Relaxed structures: P6/mmm TiB2(0001) on P63/mmc Ru(0001)

3 cells of TiB2(0001) on 4 of Ru(0001), with [01-10] along [11-20]; the film is strained by +3.0% and +3.0% in the plane and −0.3% along its normal. The learned potential PET-MAD placed the film on the substrate, for up to three pairs of terminations. DFT then relaxed up to 6 Å on each side of the interface, with the rest of the substrate held and the rest of the film rigid, and the same atoms of each slab alone.

The interface (24 B, 24 Ru and 12 Ti atoms), relaxed in r2SCAN+rVV10:
60
Lattice="5.3983 0 0 -2.6992 4.6751 0 0 0 38.4" pbc="T T F"
Ru 0.001 1.557 7.318
Ru 2.7 1.557 7.318
Ru -1.349 3.895 7.318
Ru 1.35 3.895 7.318
Ru 1.35 0.779 9.37
Ru 4.049 0.779 9.37
Ru 0 3.117 9.37
Ru 2.699 3.117 9.37
Ru -0.001 1.557 11.522
Ru 2.699 1.557 11.522
Ru -1.35 3.895 11.522
Ru 1.349 3.895 11.522
Ru -0.007 3.119 13.649
Ru 1.336 0.783 13.653
Ru 4.039 0.781 13.665
Ru 2.691 3.117 13.653
Ru 2.682 1.546 15.755
Ru -0.002 1.575 15.76
Ru -1.355 3.89 15.763
Ru 1.358 3.888 15.758
Ru 1.226 0.746 17.895
Ru 4.047 0.787 17.874
Ru 2.763 3.026 17.898
Ru 0.026 3.233 17.895
Ti 2.302 0.799 20.104
Ti -0.457 2.309 20.104
Ti 2.229 3.946 20.103
B 0.464 0.792 21.664
B 4.057 0.793 21.678
B 1.359 2.351 21.659
B 3.154 2.356 21.663
B -1.341 3.909 21.655
B 0.454 3.903 21.663
Ti 2.254 0.791 23.272
Ti -0.44 2.354 23.271
Ti 2.26 3.907 23.27
B 0.458 0.792 24.853
B 4.057 0.792 24.853
B 1.358 2.351 24.853
B 3.157 2.351 24.853
B -1.341 3.909 24.853
B 0.458 3.909 24.853
Ti 2.258 0.792 26.457
Ti -0.442 2.351 26.457
Ti 2.258 3.909 26.457
B 0.457 0.792 28.05
B 4.056 0.792 28.05
B 1.357 2.35 28.05
B 3.157 2.35 28.05
B -1.342 3.909 28.05
B 0.457 3.909 28.05
Ti 2.256 0.79 29.674
Ti -0.443 2.348 29.674
Ti 2.256 3.907 29.674
B 0.456 0.79 31.11
B 4.054 0.792 31.113
B 3.155 2.348 31.11
B 1.355 2.35 31.113
B -1.344 3.909 31.113
B 0.456 3.907 31.11

The strained slab of P6/mmm TiB2(0001) alone (24 B and 12 Ti atoms), relaxed in r2SCAN+rVV10:
36
Lattice="5.3983 0 0 -2.6992 4.6751 0 0 0 24" pbc="T T F"
Ti 2.264 0.776 6.551
Ti -0.435 2.334 6.551
Ti 2.264 3.893 6.551
B 0.465 0.776 8.045
B 4.063 0.776 8.045
B 1.364 2.334 8.045
B 3.164 2.335 8.045
B -1.335 3.893 8.045
B 0.465 3.893 8.045
Ti 2.264 0.776 9.649
Ti -0.435 2.334 9.649
Ti 2.264 3.893 9.649
B 0.465 0.776 11.235
B 4.064 0.776 11.235
B 1.364 2.334 11.235
B 3.164 2.334 11.235
B -1.335 3.893 11.235
B 0.465 3.893 11.235
Ti 2.264 0.776 12.839
Ti -0.435 2.334 12.839
Ti 2.264 3.893 12.839
B 0.464 0.776 14.431
B 4.063 0.776 14.432
B 1.364 2.334 14.432
B 3.163 2.334 14.431
B -1.335 3.892 14.432
B 0.464 3.892 14.431
Ti 2.262 0.774 16.056
Ti -0.437 2.332 16.056
Ti 2.262 3.891 16.056
B 0.462 0.774 17.492
B 4.061 0.776 17.494
B 1.362 2.334 17.494
B 3.161 2.332 17.492
B -1.337 3.892 17.494
B 0.462 3.89 17.492

The interface (24 B, 24 Ru and 12 Ti atoms), relaxed in r2SCAN+rVV10:
60
Lattice="5.3983 0 0 -2.6992 4.6751 0 0 0 38.4" pbc="T T F"
Ru 0.001 1.557 7.383
Ru 2.7 1.557 7.383
Ru -1.349 3.895 7.383
Ru 1.35 3.895 7.383
Ru 1.35 0.779 9.435
Ru 4.049 0.779 9.435
Ru 0 3.117 9.435
Ru 2.699 3.117 9.435
Ru -0.001 1.557 11.586
Ru 2.699 1.557 11.586
Ru -1.35 3.895 11.586
Ru 1.349 3.895 11.586
Ru 1.342 0.781 13.709
Ru 4.036 0.782 13.71
Ru -0.011 3.123 13.71
Ru 2.69 3.119 13.732
Ru 0.001 1.554 15.822
Ru 2.698 1.587 15.832
Ru -1.377 3.878 15.831
Ru 1.369 3.881 15.83
Ru 1.32 0.791 17.866
Ru 4.068 0.797 17.864
Ru -0.01 3.085 17.863
Ru 2.699 3.11 18.431
B 0.894 0.007 19.935
B 4.488 0.006 19.932
B 1.785 1.55 19.936
B 3.595 1.551 19.935
B -0.9 3.114 19.935
B 0.884 3.114 19.932
Ti -0.008 1.556 21.496
Ti 2.691 3.115 21.47
Ti -0.01 4.674 21.486
B 1.792 1.558 23.08
B 3.589 1.557 23.078
B -0.909 3.116 23.079
B 0.893 3.115 23.078
B -1.808 4.672 23.08
B 1.792 4.672 23.078
Ti -0.008 1.557 24.66
Ti 2.691 3.115 24.66
Ti -0.008 4.673 24.66
B 1.791 1.557 26.264
B 3.591 1.557 26.264
B -0.908 3.115 26.264
B 0.891 3.115 26.264
B -1.808 4.673 26.264
B 1.791 4.673 26.264
Ti -0.009 1.556 27.846
Ti 2.69 3.115 27.846
Ti -0.009 4.673 27.846
B 1.789 1.555 29.47
B 3.588 1.556 29.469
B -0.911 3.114 29.47
B 0.889 3.114 29.469
B -1.811 4.673 29.469
B 1.789 4.672 29.47
Ti -0.012 1.555 30.994
Ti 2.688 3.113 30.994
Ti -0.012 4.672 30.994

The strained slab of P6/mmm TiB2(0001) alone (24 B and 12 Ti atoms), relaxed in r2SCAN+rVV10:
36
Lattice="5.3983 0 0 -2.6992 4.6751 0 0 0 24" pbc="T T F"
B 0.896 0.001 6.469
B 1.788 1.547 6.469
B 3.595 1.559 6.469
B -0.911 3.106 6.469
B 0.896 3.118 6.469
B 1.788 4.664 6.469
Ti -0.007 1.553 7.934
Ti 2.692 3.112 7.934
Ti -0.007 4.67 7.934
B 1.792 1.554 9.57
B 3.591 1.553 9.57
B -0.907 3.112 9.57
B 0.892 3.111 9.57
B -1.807 4.669 9.57
B 1.792 4.671 9.57
Ti -0.007 1.554 11.161
Ti 2.692 3.112 11.161
Ti -0.007 4.67 11.161
B 1.792 1.554 12.765
B 3.592 1.554 12.765
B -0.907 3.112 12.765
B 0.892 3.112 12.765
B -1.807 4.67 12.765
B 1.792 4.67 12.765
Ti -0.008 1.553 14.347
Ti 2.691 3.111 14.347
Ti -0.008 4.67 14.347
B 1.79 1.552 15.97
B 3.589 1.553 15.97
B -0.909 3.111 15.97
B 0.89 3.111 15.97
B -1.809 4.67 15.97
B 1.79 4.669 15.97
Ti -0.01 1.552 17.494
Ti 2.689 3.11 17.494
Ti -0.01 4.669 17.494
